Relaxed structures: Fddd RuAl2(001) on Pnma BaH2(001)

3 cells of RuAl2(001) on 2 of BaH2(001), with [310] along [1-10]; the film is strained by +2.2% and −2.9% in the plane and +0.4% along its normal. The learned potential PET-MAD placed the film on the substrate, for up to three pairs of terminations. DFT then relaxed up to 6 Å on each side of the interface, with the rest of the substrate held and the rest of the film rigid, and the same atoms of each slab alone.

The interface (66 Al, 20 Ba, 40 H and 33 Ru atoms), relaxed in r2SCAN+rVV10:
159
Lattice="4.1273 6.7464 0 -4.1273 6.7464 0 0 0 56" pbc="T T F"
H -3.082 6.551 6.862
H 1.046 6.551 6.862
Ba -1.026 5.079 7.084
Ba 3.101 5.079 7.084
H -1.029 2.511 7.287
H -1.029 9.258 7.287
H 1.034 4.31 8.446
H 1.034 11.056 8.446
Ba 1.034 1.731 8.74
Ba 1.034 8.478 8.74
H -1.035 6.496 9.346
H 3.092 6.496 9.346
H -1.035 3.169 10.388
H -1.035 9.916 10.388
Ba -3.094 5.122 10.911
Ba 1.033 5.122 10.911
H -3.096 7.721 11.254
H 1.031 7.72 11.254
H -1.032 5.764 12.334
H 3.096 5.764 12.334
Ba -1.032 8.365 12.678
Ba 3.095 8.365 12.678
H 1.032 3.572 13.211
H 1.032 10.318 13.211
H -3.095 6.945 14.272
H 1.032 6.945 14.272
Ba -1.032 4.992 14.805
Ba -1.032 11.739 14.805
H -1.032 2.391 15.15
H -1.032 9.137 15.15
H 1.032 4.355 16.247
H 1.032 11.102 16.247
Ba 1.032 1.754 16.591
Ba 1.032 8.501 16.591
H -1.032 6.548 17.124
H 3.096 6.548 17.124
H -1.032 3.174 18.186
H -1.032 9.921 18.186
Ba -3.096 5.127 18.719
Ba 1.032 5.127 18.719
H -3.095 7.728 19.063
H 1.032 7.729 19.063
H -1.037 5.765 20.149
H 3.095 5.707 20.198
Ba -1.033 8.388 20.44
Ba 3.093 8.351 20.445
H 1.044 10.28 21.039
H 1.012 3.531 21.05
H -3.128 6.987 22.045
H 1.033 6.978 22.024
Ba -1.067 5.064 22.655
Ba 3.075 5.046 22.768
H -1.043 9.209 22.847
H -1.054 2.417 22.85
H 0.943 4.401 23.881
H 1.065 11.105 23.9
Ba 1.023 1.934 24.147
Ba 1.006 8.638 24.15
H -1.092 6.706 25.361
H -1.092 10.434 25.46
Al -2.411 4.217 26.947
Al 0.201 4.213 26.961
Al -3.932 6.448 27
Al 1.712 6.443 27.02
Ru -1.099 6.51 27.051
Ru -1.108 10.906 27.079
Ru -1.105 1.96 27.173
Al 0.244 8.718 27.242
Al -2.459 8.694 27.252
Al 0.198 1.985 29.342
Ru -1.114 4.234 29.295
Al 1.645 4.181 29.255
Al -2.479 6.438 29.258
Ru 3.027 6.42 29.304
Al 0.258 6.469 29.265
Al 1.71 8.664 29.339
Al 0.275 10.96 29.25
Ru -1.105 8.695 29.355
Al -0.395 0.788 31.524
Al -1.815 3.114 31.522
Ru 0.954 3.079 31.504
Ru -3.169 5.324 31.494
Al -0.384 5.314 31.503
Al 2.299 5.33 31.503
Al -1.835 7.588 31.519
Ru 0.962 7.57 31.505
Al -0.374 9.809 31.514
Al -0.386 3.052 33.693
Al -1.822 5.346 33.69
Ru 0.956 5.324 33.705
Al -0.386 7.55 33.693
Ru -3.171 7.572 33.705
Al 2.305 7.594 33.69
Al -1.822 9.843 33.69
Ru 0.956 9.821 33.705
Al -0.386 12.047 33.693
Ru -1.104 1.949 35.9
Al -2.45 4.176 35.911
Al 0.24 4.22 35.914
Ru -1.104 6.447 35.9
Al 1.677 6.425 35.911
Al -3.887 6.469 35.914
Al -2.45 8.674 35.911
Al 0.24 8.717 35.914
Ru -1.104 10.944 35.9
Al 0.241 1.973 38.094
Ru -1.107 4.199 38.109
Al 1.678 4.177 38.097
Al -2.449 6.426 38.097
Ru 3.02 6.448 38.109
Al 0.241 6.47 38.094
Ru -1.107 8.697 38.109
Al 1.678 8.674 38.097
Al 0.241 10.968 38.094
Al -0.387 0.803 40.316
Al -1.823 3.095 40.319
Ru 0.959 3.074 40.304
Ru -3.168 5.322 40.304
Al -0.387 5.301 40.316
Al 2.304 5.344 40.319
Al -1.823 7.593 40.319
Ru 0.959 7.571 40.304
Al -0.387 9.798 40.316
Al -0.386 3.052 42.502
Al -1.822 5.346 42.499
Ru 0.956 5.324 42.514
Al -0.386 7.55 42.502
Ru -3.171 7.572 42.514
Al 2.305 7.594 42.499
Al -1.822 9.843 42.499
Ru 0.956 9.821 42.514
Al -0.386 12.047 42.502
Ru -1.106 1.95 44.673
Al -2.454 4.177 44.715
Al 0.241 4.221 44.716
Ru -1.106 6.447 44.673
Al 1.674 6.426 44.715
Al -3.886 6.47 44.716
Al -2.454 8.675 44.715
Al 0.241 8.718 44.716
Ru -1.106 10.945 44.673
Ru -1.105 4.199 46.845
Ru 3.022 6.448 46.845
Ru -1.105 8.697 46.845
Al 0.23 1.965 46.906
Al 1.684 4.189 46.909
Al -2.443 6.438 46.909
Al 0.23 6.463 46.906
Al 1.684 8.686 46.909
Al 0.23 10.96 46.906
Ru 0.966 3.069 48.987
Ru -3.161 5.318 48.987
Ru 0.966 7.566 48.987
Al -0.416 0.795 49.197
Al -1.779 3.097 49.201
Al -0.417 5.293 49.197
Al 2.349 5.346 49.201
Al -1.779 7.595 49.201
Al -0.416 9.791 49.197

The strained slab of Fddd RuAl2(001) alone (66 Al and 33 Ru atoms), relaxed in r2SCAN+rVV10:
99
Lattice="4.1273 6.7464 0 -4.1273 6.7464 0 0 0 35.84" pbc="T T F"
Al -2.447 4.189 6.87
Al 0.224 4.192 6.871
Al -3.903 6.441 6.871
Al 1.68 6.438 6.87
Al -2.447 8.687 6.87
Al 0.224 8.69 6.87
Ru -1.111 1.942 6.981
Ru -1.111 6.439 6.981
Ru -1.111 10.937 6.981
Al 0.243 1.963 9.092
Ru -1.112 4.19 9.135
Al 1.662 4.17 9.093
Al -2.466 6.419 9.093
Ru 3.016 6.439 9.135
Al 0.243 6.46 9.092
Ru -1.112 8.688 9.135
Al 1.662 8.667 9.093
Al 0.243 10.958 9.092
Al -0.391 0.795 11.321
Al -1.83 3.087 11.323
Ru 0.952 3.066 11.307
Ru -3.175 5.314 11.307
Al -0.392 5.293 11.321
Al 2.297 5.336 11.323
Al -1.83 7.585 11.323
Ru 0.952 7.563 11.307
Al -0.392 9.791 11.321
Al -0.391 3.042 13.5
Al -1.828 5.336 13.496
Ru 0.951 5.314 13.511
Al -0.391 7.54 13.5
Ru -3.177 7.562 13.511
Al 2.299 7.585 13.496
Al -1.828 9.834 13.496
Ru 0.951 9.811 13.511
Al -0.391 12.038 13.5
Ru -1.11 1.939 15.706
Al -2.456 4.166 15.718
Al 0.235 4.21 15.721
Ru -1.11 6.437 15.706
Al 1.671 6.415 15.718
Al -3.893 6.459 15.721
Al -2.456 8.664 15.718
Al 0.235 8.708 15.721
Ru -1.11 10.935 15.706
Al 0.236 1.963 17.901
Ru -1.113 4.189 17.916
Al 1.672 4.167 17.904
Al -2.455 6.416 17.904
Ru 3.014 6.438 17.916
Al 0.236 6.46 17.901
Ru -1.113 8.687 17.916
Al 1.672 8.665 17.904
Al 0.236 10.958 17.901
Al -0.392 0.793 20.122
Al -1.829 3.086 20.125
Ru 0.954 3.064 20.11
Ru -3.174 5.313 20.11
Al -0.392 5.291 20.122
Al 2.298 5.335 20.125
Al -1.829 7.583 20.125
Ru 0.954 7.561 20.11
Al -0.392 9.788 20.122
Al -0.391 3.042 22.309
Al -1.828 5.336 22.305
Ru 0.951 5.314 22.32
Al -0.391 7.54 22.309
Ru -3.177 7.562 22.32
Al 2.299 7.585 22.305
Al -1.828 9.834 22.305
Ru 0.951 9.811 22.32
Al -0.391 12.038 22.309
Ru -1.112 1.94 24.48
Al -2.459 4.167 24.521
Al 0.236 4.211 24.523
Ru -1.112 6.438 24.48
Al 1.668 6.416 24.521
Al -3.892 6.46 24.523
Al -2.459 8.665 24.521
Al 0.236 8.709 24.523
Ru -1.112 10.935 24.48
Al 0.225 1.955 26.713
Ru -1.111 4.189 26.651
Al 1.679 4.179 26.715
Al -2.448 6.428 26.715
Ru 3.017 6.438 26.651
Al 0.225 6.453 26.713
Ru -1.11 8.687 26.651
Al 1.679 8.677 26.715
Al 0.225 10.951 26.713
Ru 0.961 3.059 28.793
Ru -3.167 5.308 28.793
Ru 0.961 7.557 28.793
Al -0.422 0.786 29.004
Al -1.784 3.087 29.008
Al -0.422 5.283 29.004
Al 2.343 5.336 29.008
Al -1.784 7.585 29.008
Al -0.422 9.781 29.004
